Relaxed structures: NiAl(110) on Al-ended Nb2AlC(0001) (211 MAX structure)

The metal film is strained to fit the substrate, and the learned potential PET-MAD placed it. DFT then relaxed the substrate's upper half and the film's two nearest planes, with the rest of the film rigid.

The substrate's slab alone (16 Al, 16 C and 32 Nb atoms), relaxed in r2SCAN+rVV10:
64
Lattice="0 5.3676 0 -12.3958 0 0 0 0 31.03" pbc="T T F"
Nb -12.394 1.791 5.5
Nb -9.296 1.791 5.5
Nb -6.196 1.791 5.5
Nb -3.098 1.791 5.5
Nb -10.845 4.475 5.5
Nb -7.746 4.475 5.5
Nb -4.647 4.475 5.5
Nb -1.548 4.475 5.5
C -9.296 0.002 6.677
C -6.197 0.002 6.677
C -3.098 0.002 6.677
C 0.001 0.002 6.677
C -10.845 2.686 6.677
C -7.746 2.686 6.677
C -4.647 2.686 6.677
C -1.548 2.686 6.677
Nb -10.846 0.896 7.939
Nb -7.747 0.896 7.939
Nb -4.648 0.896 7.939
Nb -1.549 0.896 7.939
Nb -9.296 3.58 7.939
Nb -6.198 3.58 7.939
Nb -3.099 3.58 7.939
Nb 0 3.58 7.939
Al -9.297 1.789 10.19
Al -6.198 1.789 10.19
Al -3.099 1.789 10.19
Al 0 1.789 10.19
Al -10.846 4.473 10.19
Al -7.747 4.473 10.19
Al -4.648 4.473 10.19
Al -1.549 4.473 10.19
Nb -10.847 0.893 12.419
Nb -7.747 0.893 12.417
Nb -4.647 0.894 12.416
Nb -1.549 0.894 12.418
Nb -12.394 3.576 12.418
Nb -9.297 3.578 12.418
Nb -6.199 3.578 12.416
Nb -3.099 3.577 12.417
C -12.393 0.002 13.665
C -6.199 0 13.663
C -3.099 0.005 13.663
C -10.848 2.686 13.666
C -7.746 2.69 13.664
C -4.646 2.683 13.663
C -1.551 2.679 13.664
C -9.295 5.363 13.665
Nb -9.296 1.789 14.902
Nb -6.197 1.791 14.907
Nb -3.098 1.792 14.926
Nb -0.001 1.792 14.922
Nb -10.845 4.476 14.923
Nb -7.748 4.477 14.927
Nb -4.648 4.475 14.907
Nb -1.548 4.472 14.902
Al -1.554 0.836 17.123
Al -10.854 0.938 17.127
Al -7.735 0.923 17.128
Al -4.682 0.881 17.128
Al -9.289 3.522 17.123
Al -12.386 3.616 17.127
Al -6.175 3.576 17.124
Al -3.104 3.617 17.126

The substrate's slab alone (16 Al, 16 C and 32 Nb atoms), relaxed in r2SCAN+rVV10:
64
Lattice="0 5.3676 0 -12.3958 0 0 0 0 31.03" pbc="T T F"
Nb -12.394 1.791 5.5
Nb -9.296 1.791 5.5
Nb -6.196 1.791 5.5
Nb -3.098 1.791 5.5
Nb -10.845 4.475 5.5
Nb -7.746 4.475 5.5
Nb -4.647 4.475 5.5
Nb -1.548 4.475 5.5
C -9.296 0.002 6.677
C -6.197 0.002 6.677
C -3.098 0.002 6.677
C 0.001 0.002 6.677
C -10.845 2.686 6.677
C -7.746 2.686 6.677
C -4.647 2.686 6.677
C -1.548 2.686 6.677
Nb -10.846 0.896 7.939
Nb -7.747 0.896 7.939
Nb -4.648 0.896 7.939
Nb -1.549 0.896 7.939
Nb -9.296 3.58 7.939
Nb -6.198 3.58 7.939
Nb -3.099 3.58 7.939
Nb 0 3.58 7.939
Al -9.297 1.789 10.19
Al -6.198 1.789 10.19
Al -3.099 1.789 10.19
Al 0 1.789 10.19
Al -10.846 4.473 10.19
Al -7.747 4.473 10.19
Al -4.648 4.473 10.19
Al -1.549 4.473 10.19
Nb -10.846 0.895 12.423
Nb -7.747 0.895 12.423
Nb -4.648 0.895 12.423
Nb -1.549 0.895 12.423
Nb -9.297 3.578 12.423
Nb -6.198 3.578 12.423
Nb -3.099 3.578 12.423
Nb 0 3.578 12.423
C -9.296 0 13.669
C -6.197 0 13.669
C -3.098 0 13.669
C 0.001 0 13.669
C -10.845 2.683 13.669
C -7.746 2.683 13.669
C -4.647 2.683 13.669
C -1.548 2.683 13.669
Nb -12.393 1.788 14.922
Nb -9.294 1.788 14.922
Nb -6.195 1.788 14.922
Nb -3.096 1.788 14.922
Nb -10.844 4.472 14.922
Nb -7.745 4.472 14.922
Nb -4.646 4.472 14.922
Nb -1.547 4.472 14.922
Al -10.846 0.894 17.129
Al -7.747 0.894 17.129
Al -4.648 0.894 17.129
Al -1.549 0.894 17.129
Al -9.297 3.578 17.129
Al -6.198 3.578 17.129
Al -3.099 3.578 17.129
Al 0 3.578 17.129

The strained film alone (24 Al and 24 Ni atoms), relaxed in r2SCAN+rVV10:
48
Lattice="0 5.3676 0 -12.3958 0 0 0 0 31.03" pbc="T T F"
Al -11.437 0.267 19.136
Al -7.304 0.267 19.136
Al -3.173 0.267 19.136
Al -11.437 2.951 19.136
Al -7.304 2.951 19.136
Al -3.173 2.951 19.136
Ni -9.37 1.609 19.333
Ni -5.238 1.609 19.333
Ni -1.106 1.609 19.333
Ni -9.37 4.293 19.333
Ni -5.238 4.293 19.333
Ni -1.106 4.293 19.333
Al -9.371 0.267 21.305
Al -5.239 0.267 21.305
Al -1.107 0.267 21.305
Ni -11.437 1.609 21.314
Ni -7.305 1.609 21.314
Ni -3.173 1.609 21.314
Al -9.371 2.951 21.305
Al -5.239 2.951 21.305
Al -1.107 2.951 21.305
Ni -11.437 4.293 21.314
Ni -7.305 4.293 21.314
Ni -3.173 4.293 21.314
Al -11.437 0.267 23.381
Al -7.306 0.267 23.381
Al -3.174 0.267 23.381
Ni -9.371 1.609 23.381
Ni -5.24 1.609 23.381
Ni -1.108 1.609 23.381
Al -11.437 2.951 23.381
Al -7.306 2.951 23.381
Al -3.174 2.951 23.381
Ni -9.371 4.293 23.381
Ni -5.24 4.293 23.381
Ni -1.108 4.293 23.381
Al -9.371 0.267 25.402
Al -5.24 0.267 25.402
Al -1.108 0.267 25.402
Ni -11.437 1.609 25.402
Ni -7.306 1.609 25.402
Ni -3.174 1.609 25.402
Al -9.371 2.951 25.402
Al -5.24 2.951 25.402
Al -1.108 2.951 25.402
Ni -11.437 4.293 25.402
Ni -7.306 4.293 25.402
Ni -3.174 4.293 25.402
